Relaxed surfaces of PrRu4B4 (P42/n)

Miller indices refer to the conventional cell with roughly a = 7.5 Å, c = 4.0 Å. A slab's termination, or an adsorbate's site, needn't be the most stable one. Unless it was free, the lattice is the bulk crystal's, which may come from another functional.

A (110) slab (32 B, 8 Pr and 32 Ru atoms), relaxed in r2SCAN:
72
Lattice="7.9809 0 0 0 10.6531 0 0 0 26.2131" pbc="T T F"
Pr 2.662 0.03 8.022
Pr 1.329 5.357 8.022
B 2.522 2.722 8.624
B 1.468 8.049 8.624
B 6.536 2.628 8.801
B 5.435 7.954 8.801
Ru 4.497 2.491 9.147
Ru 7.474 7.818 9.147
Ru 0.578 2.487 9.167
Ru 3.413 7.813 9.167
B 0.553 0.596 10.112
B 3.437 5.923 10.112
B 4.527 0.687 10.254
Ru 2.541 3.981 10.333
Ru 6.554 4.033 10.311
B 7.445 6.014 10.254
Ru 1.45 9.307 10.333
Ru 5.417 9.359 10.311
B 4.555 4.598 10.522
B 7.416 9.924 10.522
Ru 6.555 1.277 10.554
Ru 5.417 6.603 10.554
Ru 2.53 1.323 10.675
B 0.561 4.661 10.697
Ru 1.461 6.65 10.675
B 3.429 9.988 10.697
Ru 0.558 2.847 11.812
Ru 4.541 2.805 11.756
Ru 7.43 8.131 11.756
Ru 3.433 8.174 11.812
B 6.539 2.406 12.392
B 5.432 7.732 12.392
B 2.553 2.42 12.502
B 1.437 7.746 12.502
Pr 4.872 0.009 13.145
Pr 3.109 5.317 13.068
Pr 7.099 5.336 13.145
Pr 0.881 10.644 13.068
B 5.427 2.907 13.711
B 6.544 8.233 13.711
B 1.442 2.921 13.821
B 2.548 8.247 13.821
Ru 7.423 2.479 14.401
Ru 4.548 7.806 14.401
Ru 3.44 2.522 14.457
Ru 0.551 7.848 14.457
B 7.42 0.665 15.516
Ru 5.451 4.003 15.538
B 4.552 5.992 15.516
Ru 6.52 9.33 15.538
B 3.426 0.729 15.692
Ru 1.426 4.05 15.659
B 0.565 6.055 15.692
Ru 2.564 9.376 15.659
Ru 1.427 1.294 15.902
Ru 5.44 1.346 15.88
Ru 2.564 6.62 15.902
Ru 6.531 6.672 15.88
B 3.454 4.639 15.959
B 0.536 9.966 15.959
B 7.427 4.73 16.101
B 4.544 10.057 16.101
Ru 7.403 2.84 17.046
Ru 4.568 8.166 17.046
Ru 3.484 2.835 17.066
Ru 0.507 8.162 17.066
B 1.445 2.699 17.412
B 2.546 8.025 17.412
B 5.459 2.604 17.589
B 6.513 7.931 17.589
Pr 5.319 5.296 18.191
Pr 6.652 10.623 18.191

A (110) slab (16 B, 4 Pr and 16 Ru atoms), relaxed in r2SCAN with the first 12 atoms held:
36
Lattice="3.9905 0 0 0 10.6531 0 0 0 25.5634" pbc="T T F"
B 3.426 4.677 10.687
B 0.564 10.003 10.687
Ru 3.426 2.862 11.784
Ru 0.564 8.189 11.784
B 1.431 2.42 12.457
B 2.56 7.746 12.457
Pr 2.993 0 13.107
Pr 0.998 5.327 13.107
B 2.56 2.907 13.756
B 1.431 8.233 13.756
Ru 0.564 2.464 14.429
Ru 3.426 7.791 14.429
Pr 1.265 0.053 7.975
Pr 2.726 5.38 7.975
B 1.445 2.76 8.576
B 2.546 8.086 8.576
Ru 3.431 2.471 9.096
Ru 0.559 7.797 9.096
B 3.428 0.653 10.154
B 0.562 5.979 10.154
Ru 1.426 4.01 10.264
Ru 2.564 9.336 10.264
Ru 1.431 1.339 10.627
Ru 2.559 6.665 10.627
Ru 2.542 3.982 15.618
Ru 1.449 9.308 15.618
B 0.555 0.645 15.684
B 3.435 5.972 15.684
Ru 2.546 1.228 15.845
Ru 1.445 6.555 15.845
B 0.542 4.585 15.941
B 3.448 9.912 15.941
Ru 0.537 2.72 17.004
Ru 3.453 8.047 17.004
B 2.532 2.624 17.34
B 1.458 7.951 17.34

A (100) slab (32 B, 8 Pr and 32 Ru atoms), relaxed in r2SCAN:
72
Lattice="7.5328 0 0 0 7.9809 0 0 0 30.6257" pbc="T T F"
Pr 1.842 6.637 8.035
Ru 6.656 5.451 8.702
Ru 6.642 1.412 8.776
Ru 4.844 7.416 9.006
B 4.196 1.433 9.075
Ru 4.843 3.434 9.059
B 4.157 5.426 9.081
B 6.857 3.437 9.491
B 6.896 7.398 9.484
B 0.645 4.568 9.829
B 0.614 0.578 9.967
B 3.389 2.548 10.227
B 3.518 6.561 10.322
Ru 2.686 0.549 10.396
Ru 2.687 4.582 10.38
Ru 0.802 2.58 10.689
Ru 0.793 6.547 10.763
Pr 5.637 1.045 11.591
Pr 5.674 5.025 11.586
Ru 2.952 2.565 12.337
Ru 2.961 6.557 12.348
Ru 1.075 0.574 12.605
Ru 1.089 4.567 12.621
B 0.305 2.576 12.766
B 0.303 6.557 12.841
B 3.145 4.55 13.134
B 3.123 0.578 13.154
B 4.411 3.432 13.705
B 4.399 7.425 13.727
B 7.262 1.446 14.055
B 7.275 5.423 14.085
Ru 6.466 3.435 14.217
Ru 6.465 7.428 14.234
Ru 4.555 1.439 14.504
Ru 4.551 5.431 14.506
Pr 1.884 3.035 15.301
Pr 1.883 7.026 15.325
Ru 6.749 1.441 16.12
Ru 6.745 5.43 16.122
Ru 4.834 3.437 16.392
Ru 4.834 7.425 16.408
B 4.024 1.432 16.541
B 4.037 5.437 16.57
B 6.9 3.434 16.898
B 6.888 7.422 16.921
B 0.621 0.56 17.492
B 0.644 4.569 17.472
B 3.463 2.566 17.785
B 3.461 6.566 17.86
Ru 2.677 0.577 18.005
Ru 2.692 4.564 18.021
Ru 0.805 2.566 18.277
Ru 0.814 6.555 18.289
Pr 5.625 1.035 19.04
Pr 5.663 5.035 19.035
Ru 2.973 2.557 19.863
Ru 2.965 6.57 19.936
Ru 1.079 0.592 20.245
Ru 1.08 4.54 20.23
B 0.249 2.571 20.304
B 0.377 6.538 20.399
B 3.153 4.569 20.658
B 3.121 0.578 20.797
B 4.403 3.407 21.142
B 4.443 7.428 21.135
B 7.142 1.435 21.545
Ru 6.455 3.426 21.62
B 7.103 5.423 21.551
Ru 6.457 7.425 21.566
Ru 4.643 1.461 21.924
Ru 4.657 5.403 21.85
Pr 1.925 2.647 22.591

A (130) slab (40 B, 10 Pr and 40 Ru atoms), relaxed in r2SCAN:
90
Lattice="3.9905 0 0 0 23.821 0 0 0 26.5261" pbc="T T F"
B 2.541 11.283 8.114
B 1.45 23.193 8.114
B 3.442 7.537 8.161
B 0.549 19.448 8.161
Ru 3.452 0.028 8.263
Ru 0.539 11.939 8.263
Ru 1.436 1.891 8.534
Pr 2.988 4.734 8.531
Ru 2.554 13.801 8.534
Pr 1.002 16.644 8.531
Ru 1.441 7.598 8.612
Ru 2.549 19.508 8.612
Ru 3.43 9.501 8.945
B 1.431 10.157 8.876
Ru 0.561 21.411 8.945
B 2.559 22.068 8.876
B 3.418 1.788 9.334
B 0.572 13.699 9.334
B 0.58 2.917 10.11
B 3.41 14.827 10.11
B 1.441 6.43 10.356
B 2.549 18.34 10.356
Ru 3.438 7.205 10.452
Ru 0.552 19.115 10.452
Ru 1.45 9.072 10.792
Ru 2.541 20.983 10.792
Pr 2.891 11.907 10.917
Pr 1.099 23.817 10.917
Ru 2.565 2.814 10.968
Ru 1.426 14.725 10.968
Ru 0.565 4.681 11.272
Ru 3.426 16.591 11.272
B 2.554 5.453 11.372
B 1.436 17.364 11.372
B 3.439 9.029 11.556
B 0.552 20.939 11.556
B 0.573 10.035 12.523
B 3.417 21.946 12.523
B 2.568 1.67 12.765
Ru 0.574 2.473 12.846
B 1.422 13.581 12.765
Ru 3.417 14.384 12.846
Ru 2.569 4.36 13.19
Ru 1.421 16.27 13.19
Pr 0.995 7.146 13.263
Ru 2.569 9.933 13.336
Pr 2.995 19.057 13.263
Ru 1.421 21.843 13.336
Ru 0.574 11.819 13.68
Ru 3.417 23.73 13.68
B 1.422 0.712 13.761
B 2.568 12.622 13.761
B 0.573 4.257 14.003
B 3.417 16.168 14.003
B 3.439 5.264 14.97
B 0.552 17.174 14.97
B 2.554 8.839 15.154
B 1.436 20.75 15.154
Ru 0.565 9.612 15.254
Ru 3.426 21.522 15.254
Pr 2.891 2.386 15.609
Ru 2.565 11.478 15.558
Pr 1.099 14.296 15.609
Ru 1.426 23.389 15.558
Ru 1.45 5.221 15.734
Ru 2.541 17.131 15.734
Ru 3.438 7.088 16.074
Ru 0.552 18.998 16.074
B 1.441 7.863 16.17
B 2.549 19.773 16.17
B 0.58 11.376 16.416
B 3.41 23.286 16.416
B 0.572 0.594 17.192
B 3.418 12.504 17.192
B 1.431 4.136 17.65
Ru 3.43 4.792 17.581
B 2.559 16.046 17.65
Ru 0.561 16.702 17.581
Ru 1.441 6.695 17.914
Ru 2.549 18.605 17.914
Ru 2.554 0.491 17.992
Pr 2.988 9.559 17.995
Ru 1.436 12.402 17.992
Pr 1.002 21.469 17.995
Ru 0.539 2.354 18.263
Ru 3.452 14.264 18.263
B 2.541 3.01 18.412
B 3.442 6.755 18.365
B 1.45 14.92 18.412
B 0.549 18.666 18.365

A (120) slab (32 B, 8 Pr and 32 Ru atoms), relaxed in r2SCAN with the first 29 atoms held:
72
Lattice="3.9905 0 0 0 16.844 0 0 0 29.6409" pbc="T T F"
Ru 0.564 4.687 12.064
Ru 3.426 2.051 12.523
B 1.431 2.829 12.73
Ru 2.559 6.508 12.66
B 0.564 12.227 12.833
Pr 0.998 9.264 13.136
B 0.564 6.301 13.439
B 1.431 15.699 13.542
Ru 2.559 12.02 13.612
Ru 3.426 16.477 13.749
Ru 0.564 13.842 14.208
Ru 1.431 1.455 14.345
B 2.56 14.62 14.415
B 3.426 7.174 14.518
Pr 2.993 4.211 14.82
B 3.426 1.248 15.123
B 2.56 10.646 15.226
Ru 1.431 6.967 15.296
Ru 0.564 11.424 15.433
Ru 3.426 8.789 15.892
Ru 2.559 13.246 16.029
B 1.431 9.567 16.099
B 0.564 2.121 16.202
Pr 0.998 16.002 16.505
B 0.564 13.039 16.808
B 1.431 5.593 16.911
Ru 2.559 1.914 16.98
Ru 3.426 6.371 17.118
Ru 0.564 3.735 17.577
B 3.437 10.403 8.118
Pr 3.203 7.639 8.283
Ru 1.438 10.356 8.604
B 2.534 14.1 8.62
Ru 0.531 14.727 8.862
Ru 3.425 12.215 9.185
B 1.425 12.879 9.23
Ru 2.546 16.534 9.402
B 0.553 5.352 9.667
Pr 0.877 2.548 9.79
B 1.433 8.952 10.143
B 0.567 16.323 10.17
Ru 2.559 5.278 10.256
Ru 3.427 9.735 10.388
Ru 0.574 7.101 10.845
Ru 1.439 11.536 10.968
B 3.409 0.453 11.127
B 2.559 7.871 11.063
Pr 2.91 14.307 11.489
B 3.431 11.38 11.735
B 2.561 3.89 11.834
Ru 1.427 0.248 11.932
Ru 1.43 8.166 17.701
B 2.559 4.513 17.796
B 3.454 13.896 17.937
Pr 2.876 10.945 18.131
B 3.416 7.944 18.526
B 2.574 0.631 18.74
Ru 1.474 13.78 18.669
Ru 0.568 1.283 18.771
Ru 3.471 15.58 19.328
Ru 2.564 3.115 19.355
B 1.474 16.262 19.442
B 0.577 8.944 19.457
B 0.561 3.099 19.809
Pr 0.985 5.92 19.838
Ru 2.57 8.726 20.238
B 1.461 12.387 20.433
Ru 3.459 12.996 20.372
Ru 0.561 10.516 20.767
B 2.555 11.128 20.98
Ru 1.482 14.78 21.022
B 3.476 14.802 21.364

A (210) slab (32 B, 8 Pr and 32 Ru atoms), relaxed in r2SCAN with the first 29 atoms held:
72
Lattice="3.9905 0 0 0 16.844 0 0 0 29.333" pbc="T T F"
B 3.426 4.062 12.114
B 0.564 2.676 12.165
Ru 0.564 0.607 12.632
Ru 1.431 4.561 12.747
B 2.56 11.816 12.833
Pr 0.998 14.317 12.982
B 2.56 16.818 13.131
Ru 1.431 7.23 13.217
Ru 0.564 11.184 13.332
B 3.426 7.729 13.85
B 0.564 9.115 13.799
Ru 3.426 5.66 14.317
Ru 2.559 9.614 14.431
B 1.431 0.025 14.518
Pr 2.993 2.527 14.666
B 1.431 5.028 14.815
Ru 2.559 12.283 14.902
Ru 3.426 16.237 15.016
B 0.564 12.782 15.534
B 3.426 14.168 15.483
Ru 0.564 10.713 16.001
Ru 1.431 14.667 16.116
B 2.56 5.079 16.202
Pr 0.998 7.58 16.351
B 2.56 10.081 16.5
Ru 1.431 0.492 16.586
Ru 0.564 4.446 16.701
B 3.426 0.991 17.219
B 0.564 2.378 17.168
B 1.477 13.227 8.012
Pr 2.577 16.035 8.145
Ru 3.463 12.932 8.34
Ru 2.563 8.884 8.393
B 3.432 10.794 8.805
B 0.587 9.455 8.854
Ru 1.453 11.3 9.305
Ru 0.564 7.426 9.407
B 2.549 1.553 9.551
B 2.562 6.851 9.718
Pr 1.178 4.227 9.757
Ru 0.557 1.067 9.938
Ru 1.445 13.945 9.955
B 0.558 15.866 10.407
B 3.442 14.453 10.472
Ru 3.435 12.352 10.91
Ru 2.56 16.362 11.057
B 1.433 6.766 11.155
Pr 2.98 9.27 11.354
B 1.436 11.778 11.428
Ru 2.561 2.177 11.533
Ru 3.415 6.105 11.603
Ru 2.559 2.882 17.7
Ru 3.427 15.801 17.737
B 1.452 10.083 17.899
Pr 2.997 12.626 17.975
B 1.441 15.122 18.173
Ru 2.55 5.531 18.332
Ru 3.462 9.543 18.423
B 0.555 6.026 18.87
B 3.451 7.413 19.022
Ru 0.545 3.91 19.291
Ru 1.467 7.936 19.358
Pr 1.35 0.797 19.557
B 2.535 3.624 19.62
B 2.57 15.018 19.613
Ru 0.575 14.486 19.93
Ru 1.465 10.624 20.002
B 3.446 11.106 20.492
B 0.59 12.457 20.472
Ru 3.473 8.999 20.943
Ru 2.573 13.017 20.942
B 1.48 8.771 21.222

A (310) slab (40 B, 10 Pr and 40 Ru atoms), relaxed in r2SCAN:
90
Lattice="3.9905 0 0 0 23.821 0 0 0 26.6274" pbc="T T F"
Ru 2.563 1.211 7.993
Ru 1.428 13.121 7.993
B 1.476 5.575 8.228
B 2.514 17.486 8.228
B 0.583 1.711 8.525
Ru 3.463 5.22 8.501
B 3.407 13.621 8.525
Ru 0.528 17.13 8.501
B 3.433 3.044 8.668
Pr 2.651 8.363 8.717
B 0.558 14.954 8.668
Pr 1.339 20.273 8.717
Ru 3.424 11.532 8.794
Ru 0.567 23.442 8.794
B 1.425 10.956 9.029
B 2.566 22.866 9.029
Ru 1.452 3.47 9.233
Ru 2.538 15.38 9.233
Ru 1.443 6.002 10.246
Ru 2.547 17.912 10.246
B 2.556 10.655 10.442
B 1.434 22.565 10.442
B 3.438 6.436 10.829
Ru 0.57 9.906 10.784
B 0.553 18.346 10.829
Ru 3.421 21.816 10.784
Pr 2.987 1.18 10.987
Ru 3.436 4.291 10.96
B 0.569 7.823 10.985
Pr 1.004 13.09 10.987
Ru 0.555 16.201 10.96
B 3.421 19.733 10.985
B 1.435 3.663 11.398
B 2.556 15.573 11.398
Ru 2.567 8.216 11.712
Ru 1.424 20.126 11.712
Ru 2.566 10.8 12.541
Ru 1.425 22.711 12.541
B 2.561 3.53 12.788
B 1.429 15.441 12.788
Ru 0.571 2.823 13.219
Ru 3.42 14.733 13.219
Pr 0.881 5.955 13.314
B 0.569 11.212 13.257
Pr 3.11 17.866 13.314
B 3.422 23.122 13.257
B 0.569 0.699 13.37
Ru 0.571 9.087 13.409
B 3.422 12.609 13.37
Ru 3.42 20.998 13.409
B 2.561 8.38 13.84
B 1.429 20.291 13.84
Ru 2.566 1.11 14.086
Ru 1.425 13.021 14.086
Ru 2.567 3.695 14.916
Ru 1.424 15.605 14.916
B 1.435 8.248 15.229
B 2.556 20.158 15.229
B 0.569 4.088 15.642
Pr 2.987 10.731 15.64
B 3.421 15.998 15.642
Pr 1.004 22.641 15.64
Ru 3.436 7.62 15.667
Ru 0.555 19.53 15.667
Ru 0.57 2.005 15.844
B 3.438 5.475 15.799
Ru 3.421 13.915 15.844
B 0.553 17.385 15.799
B 2.556 1.256 16.186
B 1.434 13.166 16.186
Ru 1.443 5.908 16.381
Ru 2.547 17.819 16.381
Ru 1.452 8.441 17.394
Ru 2.538 20.351 17.394
B 1.425 0.955 17.598
B 2.566 12.865 17.598
Ru 3.424 0.379 17.834
Ru 0.567 12.289 17.834
Pr 2.651 3.548 17.91
Pr 1.339 15.458 17.91
B 3.433 8.867 17.96
B 0.558 20.777 17.96
Ru 3.463 6.69 18.126
B 0.583 10.2 18.102
Ru 0.528 18.601 18.126
B 3.407 22.11 18.102
B 1.476 6.335 18.399
B 2.514 18.246 18.399
Ru 2.563 10.7 18.634
Ru 1.428 22.61 18.634
